Relaxed structures from a DFT study of W on Se's site in free-standing monolayer WSSe (Janus 2H)

They can include metastable forms and reference structures, such as a clean host or a free molecule. Learned potentials proposed many of the starting structures, and made any amorphous part.

A slab (S36Se35W37, charge -2), relaxed in r2SCAN+rVV10:
108
Lattice="19.4011 0 0 -9.7005 16.8018 0 0 0 19" pbc="T T F"
Se 7.91 15.797 7.539
Se 9.672 1.87 7.832
Se 12.931 1.888 7.811
Se 16.209 1.93 7.787
Se 8.054 4.658 7.845
Se 11.309 4.68 7.829
Se 6.451 7.452 7.837
Se 9.693 7.474 7.835
Se 12.935 7.478 7.845
Se 1.615 10.25 7.831
Se -1.612 10.258 7.849
Se 4.852 10.255 7.823
Se 8.099 10.284 7.84
Se -0.003 13.063 7.83
Se 3.236 13.06 7.803
Se 6.494 13.068 7.814
Se 1.603 15.872 7.808
Se 4.809 15.873 7.762
Se 6.406 1.853 7.893
Se 1.529 4.535 7.927
Se -1.594 4.63 7.938
Se 4.797 4.616 7.885
Se 14.568 4.7 7.858
Se -0.003 7.433 7.879
Se 3.208 7.419 7.852
Se -3.221 7.458 7.865
Se -4.84 10.272 7.852
Se 11.323 10.289 7.854
Se -6.462 13.102 7.923
Se -3.235 13.071 7.87
Se 9.755 13.121 7.896
Se -1.634 15.868 7.858
Se 3.107 1.806 8.008
Se -4.874 15.874 7.954
Se -8.11 15.955 8.094
W -0.597 1.115 8.264
W 16.124 0.007 9.434
W 9.707 -0.001 9.527
W 12.931 0 9.493
W 8.067 2.796 9.548
W 11.303 2.806 9.514
W 14.552 2.801 9.523
W 6.443 5.593 9.545
W 9.687 5.602 9.528
W 12.922 5.606 9.537
W -4.846 8.406 9.547
W 1.618 8.401 9.547
W 4.838 8.392 9.529
W 8.073 8.403 9.528
W 11.31 8.406 9.538
W 0.013 11.2 9.533
W 3.238 11.2 9.513
W 6.463 11.207 9.52
W 1.626 14.002 9.508
W 4.856 14.016 9.483
W 8.078 14.048 9.519
W 4.816 2.783 9.621
W -3.229 5.623 9.592
W -0.008 5.607 9.621
W 3.199 5.574 9.577
W -1.611 8.407 9.561
W -6.447 11.185 9.563
W -3.215 11.195 9.554
W 9.705 11.216 9.555
W -4.805 13.982 9.615
W -1.596 13.994 9.55
W -3.208 16.792 9.596
W 1.484 2.746 9.687
W 17.693 2.865 9.719
W -8.039 14.005 9.676
W -6.419 16.744 9.749
W -9.439 16.767 10.06
S 12.921 1.867 11.031
S 4.848 10.272 11.048
S 3.253 13.079 11.027
S 6.463 13.09 11.032
S 1.637 15.868 11.038
S 4.849 15.875 11.013
S 16.068 1.819 11.095
S 6.479 1.871 11.114
S 9.705 1.867 11.056
S 1.602 4.672 11.142
S 4.836 4.678 11.101
S 8.074 4.671 11.065
S 11.302 4.665 11.054
S 14.526 4.659 11.07
S -3.241 7.499 11.096
S 0.011 7.505 11.107
S 3.231 7.467 11.076
S 6.456 7.471 11.06
S 9.687 7.469 11.058
S 12.924 7.469 11.067
S -4.831 10.254 11.085
S -1.593 10.275 11.08
S 1.634 10.28 11.06
S 8.071 10.273 11.058
S 11.314 10.262 11.079
S -6.41 12.997 11.134
S -3.176 13.039 11.108
S 0.036 13.067 11.06
S 9.655 13.071 11.1
S -1.565 15.857 11.088
S 7.993 15.886 11.082
S 3.218 1.883 11.198
S -1.63 4.79 11.22
S -4.73 15.823 11.185
S -0.077 1.975 11.361
S -7.79 15.661 11.461

A slab (S36Se35W37, charge -2, net moment 2 μB), relaxed in r2SCAN+rVV10:
108
Lattice="19.4011 0 0 -9.7005 16.8018 0 0 0 19" pbc="T T F"
Se 7.909 15.758 7.54
Se 12.976 1.877 7.849
Se 4.845 10.248 7.844
Se -0.014 13.064 7.849
Se 3.227 13.054 7.829
Se 6.479 13.054 7.845
Se 1.61 15.87 7.837
Se 4.824 15.859 7.809
Se 6.419 1.862 7.9
Se 9.694 1.868 7.851
Se 16.305 1.865 7.876
Se 4.813 4.631 7.894
Se 8.072 4.659 7.859
Se 11.333 4.668 7.851
Se 14.601 4.662 7.893
Se -3.215 7.446 7.89
Se -0.002 7.432 7.901
Se 3.209 7.419 7.872
Se 6.459 7.454 7.854
Se 9.706 7.471 7.851
Se 12.947 7.466 7.865
Se 1.607 10.248 7.852
Se -4.853 10.279 7.871
Se -1.623 10.258 7.868
Se 8.096 10.28 7.855
Se 11.32 10.293 7.873
Se -6.495 13.135 7.928
Se -3.257 13.082 7.885
Se 9.742 13.129 7.92
Se -1.642 15.872 7.87
Se 3.121 1.845 8.004
Se 1.542 4.536 7.959
Se -1.564 4.597 7.988
Se -4.902 15.89 7.951
Se -8.224 16.076 8.12
W -0.538 1.105 8.156
W 11.329 2.796 9.538
W 9.704 5.599 9.544
W 4.839 8.386 9.548
W 8.082 8.401 9.545
W 3.228 11.193 9.536
W 6.458 11.192 9.545
W 1.615 13.996 9.531
W 4.842 13.997 9.518
W 6.438 16.737 9.518
W 0.001 16.799 9.545
W 3.239 16.791 9.531
W 4.837 2.802 9.632
W 8.082 2.796 9.56
W 14.59 2.779 9.575
W -3.211 5.607 9.622
W 3.218 5.577 9.597
W 6.458 5.596 9.56
W 12.945 5.592 9.559
W -4.845 8.405 9.565
W -1.611 8.407 9.583
W 1.617 8.399 9.57
W 11.32 8.404 9.553
W -6.462 11.212 9.576
W -3.23 11.204 9.569
W 0.001 11.201 9.551
W 9.694 11.213 9.572
W -4.84 14.002 9.622
W -1.612 13.999 9.563
W 8.056 14.039 9.552
W -3.227 16.8 9.601
W 3.261 0.004 9.734
W 1.514 2.728 9.712
W 0.003 5.613 9.65
W -8.064 14.039 9.689
W -1.587 2.822 9.783
W 0.06 0.012 10.151
S 16.124 1.794 11.138
S 6.49 1.872 11.123
S 9.716 1.865 11.072
S 12.94 1.859 11.068
S 14.548 4.648 11.104
S 4.858 4.686 11.121
S 8.09 4.669 11.079
S 11.319 4.658 11.072
S -3.238 7.496 11.116
S 0.012 7.511 11.133
S 3.234 7.467 11.097
S 6.466 7.47 11.076
S 9.699 7.465 11.073
S 12.933 7.464 11.084
S -4.846 10.266 11.097
S -1.608 10.281 11.097
S 1.623 10.278 11.081
S 4.84 10.26 11.07
S 8.072 10.264 11.08
S 11.313 10.267 11.09
S -3.204 13.056 11.114
S 0.015 13.068 11.078
S 3.233 13.065 11.057
S 6.447 13.06 11.064
S 9.653 13.07 11.112
S 4.825 15.845 11.064
S -1.586 15.863 11.097
S 1.624 15.862 11.061
S 3.25 1.899 11.215
S 1.622 4.671 11.159
S -1.608 4.775 11.233
S -6.441 13.032 11.151
S -4.769 15.846 11.185
S 7.93 15.807 11.206
S -7.876 15.752 11.405
S -0.014 1.987 11.46

A slab (S36Se35W37, charge -2, net moment 4 μB), relaxed in r2SCAN+rVV10:
108
Lattice="19.4011 0 0 -9.7005 16.8018 0 0 0 19" pbc="T T F"
W 0.013 1.869 7.732
Se 3.12 1.859 7.923
Se 6.435 1.868 7.88
Se 9.701 1.865 7.861
Se 12.971 1.87 7.884
Se 16.283 1.86 7.937
Se -1.554 4.573 7.934
Se 1.553 4.573 7.925
Se 4.82 4.649 7.893
Se 8.074 4.664 7.865
Se 11.327 4.664 7.866
Se 14.582 4.65 7.892
Se -3.217 7.435 7.885
Se 0 7.442 7.892
Se 3.219 7.438 7.88
Se 6.459 7.461 7.864
Se 9.703 7.468 7.856
Se 12.943 7.46 7.867
Se -4.85 10.268 7.864
Se -1.617 10.258 7.868
Se 1.616 10.259 7.867
Se 4.849 10.269 7.86
Se 8.086 10.278 7.865
Se 11.315 10.28 7.867
Se -6.486 13.098 7.884
Se -3.242 13.073 7.868
Se 0.002 13.069 7.856
Se 3.243 13.074 7.867
Se 6.488 13.098 7.884
Se 9.702 13.104 7.892
Se -4.872 15.881 7.892
Se -1.625 15.872 7.867
Se 1.627 15.874 7.867
Se 4.874 15.882 7.894
Se -8.134 15.969 7.931
Se 8.135 15.972 7.936
W 3.24 0.002 9.625
W 6.466 0.001 9.576
W 9.702 0 9.559
W 4.834 2.788 9.6
W 8.084 2.796 9.56
W 11.317 2.796 9.562
W 14.574 2.795 9.602
W -3.222 5.589 9.606
W 0.004 5.606 9.626
W 3.214 5.591 9.599
W 6.465 5.601 9.568
W 9.699 5.602 9.555
W 12.941 5.594 9.568
W -4.845 8.399 9.564
W -1.614 8.401 9.577
W 1.617 8.399 9.576
W 4.847 8.404 9.56
W 8.085 8.399 9.555
W 11.318 8.402 9.556
W -6.466 11.207 9.564
W -3.231 11.203 9.561
W -0.002 11.206 9.559
W 3.234 11.203 9.559
W 6.462 11.203 9.561
W 9.698 11.21 9.568
W -8.086 14.017 9.606
W -4.849 14.004 9.576
W -1.613 13.997 9.559
W 1.616 14.001 9.559
W 4.849 14.005 9.577
W 8.09 14.024 9.601
W 3.236 16.799 9.577
W 6.46 16.798 9.631
W 0.002 0.037 9.703
W -1.584 2.783 9.705
W 1.582 2.78 9.693
S 6.476 1.867 11.103
S 9.7 1.864 11.089
S 12.927 1.868 11.102
S 4.853 4.669 11.11
S 8.086 4.666 11.087
S 11.314 4.666 11.087
S 14.547 4.669 11.119
S -3.236 7.475 11.106
S 0.002 7.498 11.124
S 3.239 7.474 11.102
S 6.467 7.471 11.087
S 9.702 7.468 11.084
S 12.934 7.468 11.088
S -4.848 10.269 11.089
S -1.615 10.276 11.093
S 1.617 10.277 11.091
S 4.848 10.269 11.089
S 8.081 10.266 11.087
S 11.317 10.268 11.088
S -6.461 13.062 11.106
S -3.225 13.065 11.093
S 0.002 13.069 11.09
S 3.227 13.064 11.093
S 6.464 13.061 11.101
S 9.7 13.064 11.118
S -4.823 15.855 11.123
S -1.609 15.864 11.091
S 1.61 15.864 11.093
S 4.823 15.852 11.128
S 3.261 1.849 11.174
S 16.14 1.848 11.178
S -1.611 4.705 11.176
S 1.615 4.699 11.174
S -8.048 15.855 11.176
S 8.054 15.854 11.178
S 0.001 1.867 11.268

A slab (S36Se35W37, charge -2, net moment 2 μB), relaxed in HSE06:
108
Lattice="19.3317 0 0 -9.6658 16.7417 0 0 0 19" pbc="T T F"
W 0.003 1.852 7.764
Se 3.134 1.852 7.936
Se 6.417 1.86 7.888
Se 9.666 1.861 7.872
Se 12.917 1.86 7.889
Se 16.199 1.853 7.938
Se -1.559 4.579 7.941
Se 1.56 4.579 7.939
Se 4.809 4.635 7.899
Se 8.048 4.647 7.873
Se 11.286 4.647 7.874
Se 14.524 4.634 7.898
Se -3.208 7.415 7.888
Se 0 7.421 7.902
Se 3.209 7.415 7.888
Se 6.438 7.435 7.872
Se 9.667 7.441 7.867
Se 12.896 7.435 7.873
Se -4.833 10.23 7.875
Se -1.611 10.222 7.878
Se 1.612 10.223 7.879
Se 4.834 10.229 7.874
Se 8.058 10.24 7.874
Se 11.276 10.24 7.874
Se -6.458 13.045 7.889
Se -3.228 13.025 7.877
Se 0 13.02 7.874
Se 3.23 13.025 7.877
Se 6.459 13.045 7.889
Se 9.666 13.05 7.897
Se -4.85 15.82 7.902
Se -1.616 15.815 7.879
Se 1.619 15.815 7.878
Se 4.852 15.821 7.902
Se -8.089 15.891 7.942
Se 8.092 15.892 7.942
W 3.234 0.001 9.628
W 6.443 0 9.579
W 9.668 0.003 9.563
W 12.89 -0.002 9.579
W 16.103 0 9.628
W 4.819 2.779 9.597
W 8.052 2.788 9.564
W 11.28 2.787 9.565
W 14.513 2.782 9.598
W -3.21 5.572 9.599
W 0.003 5.592 9.627
W 3.208 5.572 9.597
W 6.442 5.58 9.569
W 9.666 5.58 9.557
W 12.894 5.579 9.568
W -4.828 8.365 9.563
W -1.611 8.369 9.579
W 1.612 8.368 9.579
W 4.83 8.366 9.563
W 8.054 8.37 9.557
W 11.278 8.37 9.558
W -6.443 11.166 9.565
W -3.22 11.163 9.565
W 0 11.16 9.564
W 3.224 11.163 9.564
W 6.443 11.166 9.565
W 9.667 11.171 9.568
W -1.611 13.949 9.565
W 1.612 13.95 9.566
W -8.056 13.962 9.6
W -4.832 13.95 9.578
W 4.832 13.951 9.578
W 8.057 13.963 9.599
W 0 0.017 9.693
W -1.594 2.779 9.69
W 1.597 2.78 9.69
S 6.452 1.862 11.1
S 9.666 1.861 11.085
S 12.881 1.86 11.1
S 4.837 4.65 11.104
S 8.059 4.65 11.084
S 11.275 4.651 11.083
S 14.495 4.65 11.107
S -3.227 7.446 11.101
S 3.229 7.445 11.101
S 6.445 7.443 11.084
S 9.666 7.439 11.079
S 12.888 7.442 11.084
S 0 7.47 11.121
S -4.833 10.229 11.084
S -1.611 10.237 11.091
S 1.613 10.238 11.09
S 4.834 10.228 11.084
S 8.056 10.229 11.083
S 11.277 10.23 11.083
S -6.439 13.013 11.101
S -3.216 13.018 11.092
S 0 13.019 11.087
S 3.218 13.017 11.091
S 6.44 13.014 11.1
S 9.666 13.016 11.109
S -4.807 15.795 11.12
S -1.602 15.809 11.09
S 1.604 15.81 11.09
S 4.809 15.796 11.12
S 3.253 1.843 11.169
S 16.08 1.844 11.168
S 0.001 1.859 11.236
S -1.608 4.686 11.166
S 1.61 4.685 11.167
S -8.02 15.794 11.166
S 8.023 15.793 11.168

A slab (S36Se35W37, charge +1, net moment 1 μB), relaxed in HSE06:
108
Lattice="19.3317 0 0 -9.6658 16.7417 0 0 0 19" pbc="T T F"
W 0.425 1.622 7.788
Se 3.12 1.825 7.828
Se 6.402 1.869 7.793
Se 9.662 1.865 7.762
Se 12.918 1.865 7.774
Se 16.203 1.859 7.823
Se -1.564 4.572 7.824
Se 4.797 4.641 7.8
Se 14.519 4.639 7.772
Se 8.04 4.651 7.763
Se 11.279 4.651 7.755
Se -3.211 7.413 7.774
Se -0.005 7.416 7.799
Se 3.2 7.407 7.792
Se 6.431 7.437 7.766
Se 9.66 7.444 7.754
Se 12.889 7.439 7.755
Se -4.839 10.232 7.762
Se -1.616 10.225 7.767
Se 1.607 10.223 7.771
Se 4.829 10.233 7.767
Se 8.052 10.244 7.765
Se 11.269 10.244 7.762
Se -3.235 13.028 7.773
Se -0.005 13.025 7.766
Se 3.227 13.029 7.771
Se -6.472 13.053 7.792
Se 6.462 13.057 7.791
Se 9.656 13.058 7.799
Se -4.848 15.82 7.811
Se -1.623 15.821 7.773
Se 1.614 15.819 7.767
Se 4.852 15.829 7.799
Se -8.076 15.919 7.826
Se 1.534 4.558 7.877
Se 8.097 15.922 7.877
W 9.662 5.583 9.448
W 11.273 8.373 9.448
W 6.44 0.006 9.483
W 9.664 0.007 9.458
W 12.886 0.007 9.47
W 16.097 0.021 9.535
W -1.496 2.726 9.542
W 4.797 2.793 9.513
W 8.049 2.796 9.46
W 11.282 2.795 9.453
W 14.524 2.797 9.48
W -0.026 5.582 9.535
W 3.202 5.56 9.512
W 6.433 5.579 9.466
W 12.89 5.58 9.452
W 16.116 5.556 9.481
W -1.618 8.37 9.47
W 1.603 8.369 9.478
W 4.826 8.369 9.462
W 8.051 8.373 9.452
W 14.498 8.365 9.453
W -3.229 11.16 9.458
W -0.006 11.162 9.46
W 3.219 11.163 9.461
W 6.442 11.168 9.462
W 9.662 11.172 9.466
W 12.88 11.164 9.459
W -4.839 13.952 9.482
W -1.616 13.955 9.462
W 1.607 13.956 9.46
W 4.831 13.959 9.478
W 8.063 13.979 9.512
W 11.257 13.981 9.511
W -6.429 16.733 9.562
W 0.021 0.023 9.705
W 1.604 2.761 9.707
S 6.451 1.877 11.004
S 9.668 1.87 10.981
S 12.89 1.872 10.99
S 16.121 1.877 11.037
S -1.62 4.634 11.038
S 4.838 4.658 11.021
S 8.057 4.656 10.983
S 11.274 4.656 10.976
S 14.49 4.655 10.997
S -3.231 7.434 10.99
S 3.224 7.449 11.003
S 6.444 7.446 10.985
S 9.664 7.442 10.975
S 12.882 7.441 10.976
S -0.014 7.472 11.018
S -4.84 10.225 10.98
S -1.62 10.237 10.988
S 1.607 10.24 10.99
S 4.831 10.232 10.985
S 8.051 10.229 10.984
S 11.273 10.227 10.983
S -6.455 13.007 11.003
S -3.22 13.012 10.992
S -0.004 13.024 10.986
S 3.212 13.021 10.991
S 6.437 13.016 11.003
S 9.662 13.014 11.02
S -4.791 15.787 11.035
S -1.602 15.815 10.992
S 1.602 15.817 10.988
S 4.799 15.809 11.017
S 3.29 1.824 11.125
S 1.589 4.725 11.11
S -7.991 15.771 11.123
S 7.981 15.793 11.109
S 0.003 1.859 11.246

A slab (S36Se35W37, net moment 2 μB), relaxed in HSE06:
108
Lattice="19.3317 0 0 -9.6658 16.7417 0 0 0 19" pbc="T T F"
W 0.158 1.789 7.754
Se 6.419 1.854 7.838
Se 9.665 1.861 7.816
Se 12.912 1.868 7.829
Se 4.802 4.624 7.83
Se 8.043 4.644 7.808
Se 11.279 4.65 7.812
Se 14.51 4.644 7.837
Se -3.217 7.417 7.831
Se -0.012 7.415 7.835
Se 3.197 7.401 7.813
Se 6.434 7.431 7.796
Se 9.664 7.442 7.799
Se 12.889 7.439 7.813
Se -4.834 10.231 7.817
Se -1.615 10.222 7.817
Se 1.606 10.221 7.806
Se 4.831 10.232 7.793
Se 8.058 10.243 7.795
Se 11.277 10.243 7.809
Se -6.451 13.044 7.838
Se -3.226 13.023 7.826
Se -0.001 13.022 7.813
Se 3.229 13.03 7.805
Se 6.466 13.062 7.811
Se 9.674 13.06 7.828
Se -1.615 15.814 7.826
Se 1.617 15.819 7.816
Se 4.85 15.835 7.833
Se 3.147 1.825 7.906
Se 16.184 1.875 7.881
Se 1.51 4.539 7.874
Se -1.587 4.581 7.883
Se -4.839 15.815 7.864
Se -8.063 15.889 7.904
Se 8.103 15.951 7.87
W 9.669 0.001 9.511
W 12.889 0.004 9.517
W 4.822 2.784 9.55
W 8.052 2.79 9.51
W 11.277 2.792 9.508
W 14.506 2.798 9.543
W 3.191 5.548 9.524
W 6.43 5.577 9.5
W 9.658 5.583 9.497
W 12.883 5.583 9.513
W 16.106 5.571 9.544
W -1.614 8.369 9.52
W 1.606 8.363 9.507
W 4.825 8.364 9.485
W 8.048 8.374 9.486
W 11.27 8.375 9.497
W 14.497 8.369 9.51
W -6.446 11.163 9.51
W -3.221 11.158 9.512
W 0.002 11.158 9.503
W 3.224 11.16 9.49
W 6.446 11.171 9.484
W 9.661 11.173 9.499
W -4.826 13.945 9.536
W -1.606 13.949 9.514
W -8.055 13.961 9.549
W 1.615 13.952 9.502
W 4.837 13.96 9.505
W 8.068 13.993 9.522
W -3.213 16.739 9.536
W 16.098 0.017 9.564
W -1.564 2.765 9.625
W -0.022 5.585 9.568
W -6.421 16.726 9.602
W 0.024 0.053 9.673
W 1.578 2.746 9.681
S 9.667 1.864 11.034
S 12.878 1.864 11.046
S 4.826 4.66 11.046
S 8.048 4.658 11.026
S 11.264 4.656 11.03
S -3.231 7.448 11.048
S 3.225 7.432 11.022
S 6.437 7.446 11.014
S 9.654 7.447 11.017
S 12.876 7.448 11.031
S -4.836 10.228 11.035
S -1.608 10.234 11.037
S 1.619 10.231 11.023
S 4.837 10.229 11.008
S 8.046 10.234 11.013
S 11.266 10.232 11.026
S -3.208 13.008 11.047
S 0.01 13.016 11.032
S 3.227 13.015 11.022
S 6.453 13.024 11.021
S 9.653 13.022 11.045
S -1.592 15.806 11.046
S 1.611 15.808 11.035
S 3.274 1.834 11.137
S 6.458 1.867 11.055
S 16.086 1.858 11.103
S -1.623 4.672 11.105
S 1.594 4.688 11.115
S 14.481 4.659 11.059
S -0.001 7.468 11.059
S -6.443 13.005 11.055
S -8.01 15.779 11.134
S -4.787 15.785 11.086
S 4.811 15.8 11.056
S 8.017 15.809 11.11
S -0.008 1.864 11.246

A slab (S36Se35W37, net moment 2 μB), relaxed in HSE06:
108
Lattice="19.3317 0 0 -9.6658 16.7417 0 0 0 19" pbc="T T F"
Se 6.397 1.865 7.814
Se 9.666 1.864 7.793
Se 12.935 1.865 7.813
W 0.009 2.051 7.754
Se 4.795 4.643 7.83
Se 14.536 4.643 7.829
Se 8.042 4.652 7.796
Se 11.289 4.653 7.796
Se -3.205 7.429 7.837
Se 3.205 7.428 7.837
Se 6.433 7.44 7.808
Se 9.666 7.444 7.798
Se 12.898 7.44 7.808
Se -4.833 10.237 7.816
Se -1.611 10.233 7.825
Se 1.611 10.233 7.825
Se 4.834 10.237 7.815
Se 8.056 10.239 7.812
Se 11.276 10.239 7.812
Se -6.462 13.043 7.831
Se -3.231 13.029 7.817
Se 0 13.027 7.813
Se 3.232 13.029 7.816
Se 6.463 13.044 7.83
Se 9.666 13.041 7.837
Se -4.861 15.82 7.835
Se -1.622 15.82 7.806
Se 1.622 15.82 7.806
Se 4.862 15.82 7.834
Se 3.078 1.834 7.876
Se 16.253 1.836 7.874
Se -1.547 4.609 7.902
Se 1.545 4.608 7.903
Se 0 7.44 7.863
Se -8.103 15.873 7.883
Se 8.105 15.875 7.882
W 6.435 0.005 9.508
W 9.666 0.008 9.49
W 12.898 0.005 9.507
W 4.79 2.786 9.525
W 8.045 2.793 9.485
W 11.287 2.793 9.485
W 14.541 2.787 9.524
W -3.213 5.581 9.549
W 3.212 5.581 9.549
W 6.434 5.577 9.5
W 9.666 5.579 9.486
W 12.897 5.577 9.5
W -4.832 8.374 9.509
W -1.613 8.386 9.535
W 1.613 8.386 9.535
W 4.832 8.374 9.509
W 8.054 8.369 9.496
W 11.278 8.369 9.496
W -6.446 11.166 9.509
W -3.224 11.169 9.511
W 0 11.173 9.513
W 3.225 11.17 9.511
W 6.447 11.166 9.509
W 9.666 11.162 9.512
W -4.836 13.956 9.52
W -1.613 13.961 9.503
W 1.613 13.961 9.503
W 4.837 13.957 9.518
W 8.066 13.96 9.543
W 11.267 13.959 9.544
W 0.001 0.063 9.623
W -0.001 5.613 9.601
W -6.451 16.726 9.568
W 6.453 16.728 9.566
W -1.555 2.791 9.677
W 1.558 2.791 9.681
S 6.438 1.873 11.023
S 9.666 1.871 11.009
S 12.894 1.873 11.022
S 4.838 4.647 11.047
S 8.056 4.648 11.014
S 11.275 4.648 11.014
S 14.494 4.647 11.046
S 6.447 7.437 11.026
S 9.666 7.434 11.017
S 12.884 7.437 11.026
S -4.837 10.235 11.034
S 4.837 10.236 11.034
S 8.054 10.223 11.03
S 11.277 10.223 11.03
S -1.615 10.256 11.046
S 1.615 10.256 11.046
S -6.442 13.016 11.048
S -3.217 13.028 11.036
S 0.001 13.039 11.032
S 3.219 13.028 11.036
S 6.443 13.017 11.047
S -1.606 15.825 11.024
S 1.607 15.825 11.023
S 3.247 1.832 11.115
S 16.087 1.834 11.113
S -1.616 4.714 11.135
S 1.615 4.715 11.136
S -3.235 7.457 11.054
S 0 7.5 11.084
S 3.235 7.457 11.054
S 9.666 13.008 11.059
S -8.044 15.798 11.103
S -4.81 15.802 11.06
S 4.812 15.804 11.058
S 8.044 15.799 11.102
S 0 1.859 11.246

A slab (S36Se35W37, charge -1, net moment 3 μB), relaxed in HSE06:
108
Lattice="19.3317 0 0 -9.6658 16.7417 0 0 0 19" pbc="T T F"
W 0.013 1.861 7.754
Se 3.138 1.852 7.948
Se 6.419 1.86 7.897
Se 9.667 1.859 7.882
Se 12.916 1.859 7.897
Se 16.198 1.852 7.947
Se -1.559 4.579 7.947
Se 1.564 4.579 7.949
Se 4.812 4.637 7.905
Se 8.049 4.646 7.882
Se 11.286 4.646 7.882
Se 14.523 4.637 7.905
Se -3.207 7.417 7.897
Se 0.002 7.422 7.91
Se 3.211 7.417 7.897
Se 6.439 7.435 7.882
Se 9.668 7.44 7.877
Se 12.896 7.435 7.882
Se -4.831 10.231 7.882
Se -1.609 10.224 7.886
Se 1.612 10.223 7.886
Se 4.834 10.231 7.882
Se 8.058 10.239 7.882
Se 11.278 10.239 7.882
Se -6.456 13.043 7.897
Se -3.226 13.024 7.886
Se 0.001 13.021 7.882
Se 3.229 13.024 7.886
Se 6.459 13.043 7.897
Se 9.668 13.046 7.905
Se -4.848 15.82 7.91
Se -1.616 15.814 7.886
Se 1.618 15.814 7.886
Se 4.851 15.82 7.909
Se -8.09 15.889 7.948
Se 8.093 15.889 7.948
W 9.667 -0.002 9.575
W 4.824 2.785 9.608
W 8.054 2.787 9.575
W 11.282 2.787 9.575
W 14.511 2.786 9.607
W -3.211 5.572 9.607
W 0.002 5.591 9.636
W 3.215 5.573 9.608
W 6.441 5.577 9.58
W 9.668 5.578 9.569
W 12.894 5.577 9.579
W -4.828 8.369 9.575
W -1.608 8.372 9.589
W 1.612 8.372 9.589
W 4.831 8.369 9.576
W 8.056 8.371 9.569
W 11.28 8.371 9.569
W -6.442 11.164 9.576
W -3.22 11.161 9.575
W 0.001 11.161 9.576
W 3.223 11.161 9.575
W 6.445 11.164 9.576
W 9.668 11.165 9.579
W -8.055 13.962 9.608
W -4.83 13.951 9.589
W -1.609 13.95 9.576
W 1.611 13.95 9.576
W 4.832 13.951 9.589
W 8.058 13.961 9.608
W -6.433 16.735 9.637
W -3.22 16.739 9.589
W 3.223 16.739 9.589
W 6.436 16.735 9.635
W 0.002 0.022 9.697
W -1.587 2.777 9.694
W 1.595 2.779 9.7
S 6.454 1.86 11.114
S 9.668 1.86 11.099
S 12.882 1.86 11.113
S 8.059 4.649 11.098
S 11.277 4.649 11.098
S 4.84 4.652 11.121
S 14.496 4.652 11.12
S -3.225 7.446 11.113
S 3.228 7.447 11.114
S 6.447 7.442 11.098
S 9.668 7.44 11.093
S 12.889 7.442 11.098
S 0.002 7.47 11.133
S -4.831 10.23 11.099
S -1.61 10.238 11.105
S 1.613 10.238 11.105
S 4.835 10.23 11.099
S 8.055 10.228 11.098
S 11.28 10.228 11.098
S -6.439 13.013 11.114
S -3.214 13.016 11.105
S 0.001 13.021 11.102
S 3.217 13.016 11.105
S 6.442 13.013 11.114
S 9.668 13.015 11.121
S -4.806 15.796 11.134
S -1.602 15.808 11.105
S 1.605 15.808 11.105
S 4.809 15.796 11.133
S 3.255 1.841 11.177
S 16.083 1.842 11.174
S 0.002 1.859 11.246
S -1.609 4.683 11.174
S 1.613 4.686 11.177
S -8.023 15.793 11.176
S 8.026 15.794 11.175

A slab (S36Se35W37, charge +2), relaxed in rev-vdW-DF2:
108
Lattice="19.4273 0 0 -9.7137 16.8245 0 0 0 19" pbc="T T F"
Se 9.713 1.875 7.739
Se 8.089 4.671 7.737
Se 11.338 4.671 7.737
Se -3.232 7.438 7.743
Se 3.232 7.438 7.743
Se 6.475 7.467 7.723
Se 9.714 7.476 7.715
Se 12.952 7.467 7.722
Se -4.861 10.28 7.711
Se -1.621 10.269 7.716
Se 1.621 10.269 7.716
Se 4.861 10.28 7.711
Se 8.098 10.291 7.709
Se 11.329 10.291 7.709
Se -6.489 13.116 7.728
Se -3.242 13.09 7.719
Se 0 13.086 7.718
Se 3.242 13.09 7.719
Se 6.489 13.116 7.728
Se 9.714 13.127 7.73
Se -1.623 15.899 7.735
Se 1.623 15.899 7.735
Se 6.448 1.877 7.767
Se 12.979 1.877 7.767
Se -1.562 4.598 7.797
Se 1.563 4.599 7.798
Se 4.841 4.651 7.776
Se 14.586 4.651 7.776
Se 0 7.455 7.753
Se -4.865 15.907 7.764
Se 4.865 15.907 7.764
Se -8.113 15.984 7.788
Se 8.113 15.985 7.788
Se 3.166 1.861 7.856
Se 16.261 1.861 7.855
W 0.001 2.244 7.907
W 9.714 5.616 9.445
W -1.624 8.407 9.447
W 1.624 8.407 9.448
W 4.861 8.412 9.436
W 8.097 8.419 9.43
W 11.33 8.419 9.43
W 14.566 8.411 9.435
W -6.482 11.224 9.426
W -3.242 11.212 9.428
W 0 11.21 9.43
W 3.242 11.212 9.428
W 6.482 11.224 9.427
W 9.714 11.232 9.429
W -4.856 14.017 9.449
W -1.619 14.017 9.439
W 1.619 14.017 9.439
W 4.856 14.017 9.449
W 6.481 0 9.471
W 9.714 0.002 9.452
W 12.946 0 9.471
W 0 0.16 9.53
W 4.847 2.803 9.519
W 8.095 2.809 9.46
W 11.332 2.809 9.46
W 14.58 2.803 9.518
W -3.225 5.588 9.499
W 0 5.623 9.534
W 3.225 5.588 9.499
W 6.475 5.611 9.46
W 12.952 5.611 9.46
W -8.103 14.049 9.461
W 8.103 14.05 9.461
W -6.463 16.807 9.534
W 6.462 16.808 9.533
W -1.619 2.803 9.712
W 1.62 2.803 9.714
S 6.501 1.868 11.021
S 9.714 1.87 10.999
S 12.926 1.868 11.02
S 4.87 4.691 11.032
S 8.103 4.684 10.997
S 11.325 4.685 10.997
S 14.557 4.691 11.032
S -3.256 7.491 10.996
S 0 7.529 11.01
S 3.255 7.492 10.996
S 6.484 7.494 10.983
S 9.714 7.492 10.977
S 12.944 7.494 10.983
S -4.866 10.286 10.97
S -1.625 10.287 10.975
S 1.624 10.287 10.975
S 4.866 10.286 10.97
S 8.099 10.29 10.969
S 11.329 10.29 10.969
S -6.483 13.081 10.981
S -3.234 13.071 10.979
S 0 13.076 10.976
S 3.234 13.071 10.979
S 6.483 13.082 10.981
S 9.714 13.09 10.987
S -8.098 15.893 11.033
S -4.819 15.854 11.023
S -1.607 15.877 10.995
S 1.607 15.877 10.995
S 4.819 15.854 11.023
S 8.099 15.894 11.033
S 3.315 1.81 11.131
S 16.113 1.81 11.131
S -1.617 4.764 11.12
S 1.617 4.765 11.121
S 0 1.88 11.291
